Relaxed surfaces of SeTeO4 (P42/m)

Miller indices refer to the conventional cell with roughly a = 8.4 Å, c = 5.2 Å. A slab's termination, or an adsorbate's site, needn't be the most stable one. Unless it was free, the lattice is the bulk crystal's, which may come from another functional.

A (201) slab (64 O, 16 Se and 16 Te atoms), relaxed in r2SCAN+rVV10 with the first 40 atoms held:
96
Lattice="8.3823 0 0 0 13.2854 0 0 0 27.0816" pbc="T T F"
O 0.518 5.082 11.415
O 3.662 11.776 11.352
O 2.822 1.688 11.505
O 1.451 8.323 11.513
Te 5.501 11.668 11.485
Se 7.281 4.909 11.628
O 7.201 3.143 11.785
O 5.421 9.728 11.801
O 2.962 6.265 12.029
O 1.181 12.851 12.045
Se 1.101 11.085 12.202
O 5.561 1.02 12.325
Te 2.881 4.325 12.345
O 6.931 7.67 12.317
O 7.865 10.911 12.415
O 4.72 4.217 12.478
Se 1.726 7.302 12.769
Te 2.65 0.527 12.931
O 7.201 5.115 13.389
O 5.421 11.754 13.448
O 2.962 8.238 13.633
O 1.181 1.591 13.693
Te 5.732 6.179 14.15
Se 6.657 12.69 14.312
O 3.662 2.489 14.603
Te 5.501 2.381 14.736
O 0.518 9.08 14.667
O 2.822 5.686 14.756
O 1.451 12.322 14.765
Se 7.281 8.907 14.88
O 7.201 7.141 15.037
O 5.421 0.441 15.052
O 1.181 3.564 15.297
O 2.962 10.264 15.281
Se 1.101 1.798 15.454
O 5.561 5.019 15.577
Te 2.881 8.324 15.597
O 6.931 11.668 15.568
O 7.865 1.624 15.667
O 4.72 8.216 15.73
O 1.308 7.119 6.68
O 2.912 0.033 7.027
O 5.775 6.389 7.758
Te 4.712 11.891 7.849
O 0.292 1.291 7.95
Se 7.294 5.437 7.911
O 6.72 12.797 7.873
O 3.869 8.395 8.09
Se 7.037 1.155 8.159
O 1.449 4.506 8.249
Te 5.69 8.326 8.174
Se 1.535 7.102 8.257
O 2.862 11.114 8.417
O 2.819 2.313 8.645
Te 2.373 0.401 8.731
O 1.276 8.858 8.713
O 8.121 6.759 8.821
O 4.364 0.011 9.134
O 6.878 4.346 9.051
O 5.432 10.638 9.122
Se 1.672 3.43 9.449
Te 2.677 9.752 9.722
O 6.973 1.139 9.969
O 5.742 7.853 10.05
O 2.983 4.219 10.382
O 1.162 10.822 10.451
Te 5.665 2.235 10.954
Se 6.787 8.802 11.155
Se 1.595 11.19 15.927
Te 2.718 4.471 16.127
O 7.22 9.169 16.631
O 5.4 2.487 16.7
O 2.641 12.138 17.032
O 1.409 5.568 17.113
Te 5.705 10.239 17.36
Se 6.71 3.276 17.632
O 4.019 6.695 17.948
O 1.504 2.36 18.031
O 2.95 9.354 17.96
O 0.261 13.233 18.26
O 5.564 4.393 18.436
Te 6.009 6.305 18.351
O 7.106 11.134 18.369
O 5.52 8.878 18.665
O 6.934 2.201 18.832
Se 6.847 12.889 18.825
Se 1.345 5.551 18.923
Te 2.692 11.666 18.907
O 4.514 11.597 18.991
O 8.09 5.415 19.132
Se 1.088 1.27 19.17
O 1.663 7.195 19.208
Te 3.671 8.101 19.233
O 2.607 0.318 19.324
O 5.47 6.674 20.054
O 7.074 12.873 20.402

A (101) slab (48 O, 12 Se and 12 Te atoms), relaxed in r2SCAN+rVV10 with the first 27 atoms held:
72
Lattice="8.3823 0 0 0 9.8398 0 0 0 27.6483" pbc="T T F"
O 7.201 0.86 11.52
O 5.421 5.739 11.546
Te 2.65 7.853 11.738
O 0.518 2.813 11.812
Se 7.281 2.579 11.956
Te 2.881 1.791 12.44
O 4.72 1.645 12.53
Se 6.657 6.336 12.67
O 2.962 3.727 12.783
O 1.181 8.605 12.808
O 1.451 5.839 12.976
O 6.931 4.957 13.518
O 7.201 2.192 13.686
O 5.421 7.07 13.711
Se 1.726 4.46 13.824
O 3.662 9.152 13.964
Te 5.501 9.006 14.054
Se 1.101 8.218 14.538
O 7.865 7.984 14.682
Te 5.732 2.944 14.756
O 2.962 5.058 14.948
O 1.181 0.097 14.974
O 2.822 2.279 15.165
O 5.561 1.378 15.719
O 7.201 3.559 15.91
O 5.421 8.438 15.936
Te 2.65 0.712 16.128
O 0.292 8.622 7.358
Se 7.08 8.883 7.483
O 6.362 7.331 7.738
O 1.539 5.995 8.158
O 2.251 0.876 8.285
O 4.57 9.419 8.548
O 1.379 3.248 8.635
Se 7.225 4.221 8.576
Te 2.821 8.842 8.597
O 5.668 5.001 8.93
O 6.949 2.759 9.236
O 7.124 9.493 9.242
Se 1.435 1.861 9.495
O 3.851 6.988 9.632
Se 1.523 5.467 9.664
Te 5.728 6.796 9.752
O 8.067 5.142 9.914
Te 5.682 0.463 10.266
O 2.908 2.211 10.515
O 2.546 9.336 10.524
O 1.301 7.087 10.557
O 5.3 8.797 11.319
Se 7.295 5.287 16.346
O 0.56 5.469 16.278
Te 2.675 4.623 16.861
O 4.666 4.654 16.977
Se 6.752 8.923 17.011
O 2.881 6.48 17.234
O 1.343 1.59 17.324
O 1.36 8.639 17.293
O 6.955 7.507 17.779
O 7.012 4.952 18.034
O 5.65 9.713 18.203
O 4.076 2.197 18.42
Se 1.712 7.423 18.409
Te 6.098 1.705 18.634
Te 5.144 5.533 18.683
Se 1.304 1.006 19.032
O 3.268 4.699 19.174
O 8.029 0.814 19.265
O 2.841 8.026 19.405
O 1.664 2.483 19.771
O 5.549 4.097 19.884
Te 3.828 3.022 20.152
O 5.48 1.597 20.393

A (100) slab (32 O, 8 Se and 8 Te atoms), relaxed in r2SCAN+rVV10 with the first 24 atoms held:
48
Lattice="5.1536 0 0 0 8.3823 0 0 0 32.0598" pbc="T T F"
O 0 2.822 12.368
Te 0 5.732 13.149
O 1.306 7.201 13.068
O 3.848 7.201 13.068
O 2.577 4.72 13.208
Te 2.577 2.881 13.379
Se 2.577 7.281 14.304
O 2.577 0.518 14.579
O 1.271 2.962 14.849
O 3.883 2.962 14.849
Se 0 1.726 14.929
O 0 6.931 15.512
O 0 1.451 16.547
Se 0 6.657 17.131
O 1.271 5.421 17.211
O 3.883 5.421 17.211
O 2.577 7.865 17.481
Se 2.577 1.101 17.756
Te 2.577 5.501 18.68
Te 0 2.65 18.911
O 2.577 3.662 18.851
O 1.306 1.181 18.992
O 3.848 1.181 18.992
O 0 5.561 19.692
O 0 6.815 6.937
Se 0 6.66 8.518
O 1.266 5.375 8.791
O 3.888 5.375 8.791
O 2.577 7.985 8.967
Se 2.577 1.206 9.254
Te 2.577 5.561 10.191
O 1.264 1.292 10.43
O 3.89 1.292 10.43
Te 0 2.83 10.535
O 2.577 3.715 10.494
O 0 5.52 11.319
O 0 2.863 20.741
Te 0 5.552 21.524
O 2.577 4.668 21.566
O 1.264 7.09 21.63
O 3.89 7.09 21.63
Te 2.577 2.822 21.869
Se 2.577 7.176 22.806
O 2.577 0.398 23.093
O 1.266 3.007 23.269
O 3.888 3.007 23.269
Se 0 1.722 23.542
O 0 1.567 25.123

A (110) slab (32 O, 8 Se and 8 Te atoms), relaxed in r2SCAN+rVV10 with the first 16 atoms held:
48
Lattice="5.1536 0 0 0 11.8543 0 0 0 26.1828" pbc="T T F"
O 1.306 2.929 11.387
O 3.848 2.929 11.387
O 2.577 0.66 11.52
O 0 5.333 11.47
Te 2.577 6.09 12.144
Se 0 11.413 12.127
O 1.271 7.186 13.126
O 3.883 7.186 13.126
O 1.271 10.595 13.057
O 3.883 10.595 13.057
Te 2.577 11.691 14.039
Se 0 6.369 14.056
O 0 0.595 14.713
O 2.577 5.267 14.663
O 1.306 2.998 14.796
O 3.848 2.998 14.796
O 4.276 4.5 7.048
O 1.485 1.84 7.364
Se 0.449 0.759 7.943
Te 3.19 5.589 7.947
O 2.117 11.248 8.598
O 4.714 6.674 8.688
O 1.018 8.864 8.878
O 3.562 9.129 8.892
O 5.096 1.303 9.42
O 3.063 4.626 9.59
Se 2.157 9.959 9.639
Te 4.717 8.045 10.006
Te 5.071 3.927 10.256
Se 2.539 2.019 10.584
O 2.662 7.327 10.745
O 5.1 10.435 10.804
O 5.1 7.346 15.379
O 2.662 10.455 15.438
Se 2.539 3.908 15.599
Te 5.071 2 15.926
Te 4.717 9.737 16.177
Se 2.157 7.822 16.544
O 3.063 1.301 16.593
O 5.096 4.624 16.763
O 3.562 8.652 17.291
O 1.018 8.917 17.305
O 4.714 11.107 17.495
O 2.117 6.533 17.585
Te 3.19 0.339 18.236
Se 0.449 5.168 18.24
O 1.485 4.087 18.819
O 4.276 1.427 19.135
